Relaxed crystal structures

Ni32B24N (C2), no spin, relaxed in r2SCAN:
{"group": "C2", "cell": {"a": 12.692, "b": 9.68, "c": 7.855, "beta": 101.46}, "sites": [["Ni", "4c", 0.0245, 0.1264, 0.2594], ["Ni", "4c", 0.0222, 0.6239, 0.2469], ["Ni", "4c", 0.2708, 0.3728, 0.2385], ["Ni", "4c", 0.2737, 0.8742, 0.2549], ["Ni", "4c", 0.9779, 0.8777, 0.2537], ["Ni", "4c", 0.9761, 0.3759, 0.2564], ["Ni", "4c", 0.2291, 0.1256, 0.2653], ["Ni", "4c", 0.2239, 0.6253, 0.2492], ["Ni", "4c", 0.106, 0.214, 0.5432], ["Ni", "4c", 0.1018, 0.7154, 0.5428], ["Ni", "4c", 0.353, 0.4618, 0.5334], ["Ni", "4c", 0.3537, 0.9663, 0.5436], ["Ni", "4c", 0.8954, 0.7906, 0.9564], ["Ni", "4c", 0.8997, 0.277, 0.9572], ["Ni", "4c", 0.1557, 0.0352, 0.964], ["Ni", "4c", 0.1443, 0.5326, 0.9564], ["B", "4c", 0.1201, 0.0386, 0.6944], ["B", "4c", 0.1169, 0.5382, 0.6881], ["B", "4c", 0.3678, 0.2851, 0.6862], ["B", "4c", 0.367, 0.7909, 0.6864], ["B", "4c", 0.8753, 0.9581, 0.7949], ["B", "4c", 0.8845, 0.4611, 0.8121], ["B", "4c", 0.1382, 0.2139, 0.8087], ["B", "4c", 0.1318, 0.7113, 0.8114], ["B", "2a", 0, 0.46, 0], ["B", "2a", 0, 0.9611, 0], ["B", "4c", 0.2476, 0.7104, -0.0032], ["B", "2b", 0, 0.0402, 0.5], ["B", "2b", 0, 0.5412, 0.5], ["B", "4c", 0.2506, 0.2888, 0.495], ["N", "2a", 0, 0.1119, 0]]}

Ni32B24C (C2), no spin, relaxed in r2SCAN:
{"group": "C2", "cell": {"a": 12.654, "b": 9.703, "c": 7.864, "beta": 101.74}, "sites": [["Ni", "4c", 0.0237, 0.1273, 0.2546], ["Ni", "4c", 0.0216, 0.6239, 0.2475], ["Ni", "4c", 0.2709, 0.3737, 0.2387], ["Ni", "4c", 0.2734, 0.8743, 0.2554], ["Ni", "4c", 0.9773, 0.8765, 0.2555], ["Ni", "4c", 0.9758, 0.3767, 0.256], ["Ni", "4c", 0.2276, 0.1254, 0.26], ["Ni", "4c", 0.2247, 0.6255, 0.2502], ["Ni", "4c", 0.1051, 0.2144, 0.5417], ["Ni", "4c", 0.1027, 0.7152, 0.5432], ["Ni", "4c", 0.3535, 0.4624, 0.536], ["Ni", "4c", 0.3538, 0.9669, 0.5435], ["Ni", "4c", 0.8952, 0.7878, 0.9568], ["Ni", "4c", 0.9005, 0.2777, 0.9578], ["Ni", "4c", 0.1464, 0.0389, 0.96], ["Ni", "4c", 0.1471, 0.5317, 0.9577], ["B", "4c", 0.1196, 0.0387, 0.6907], ["B", "4c", 0.118, 0.5385, 0.6887], ["B", "4c", 0.3679, 0.2852, 0.6863], ["B", "4c", 0.3668, 0.7914, 0.6869], ["B", "4c", 0.8774, 0.9565, 0.7988], ["B", "4c", 0.8846, 0.4625, 0.812], ["B", "4c", 0.1377, 0.2153, 0.8075], ["B", "4c", 0.1329, 0.7109, 0.8119], ["B", "2a", 0, 0.4618, 0], ["B", "2a", 0, 0.9548, 0], ["B", "4c", 0.2484, 0.7096, -0.002], ["B", "2b", 0, 0.0398, 0.5], ["B", "2b", 0, 0.5418, 0.5], ["B", "4c", 0.2504, 0.2898, 0.4955], ["C", "2a", 0, 0.1188, 0]]}
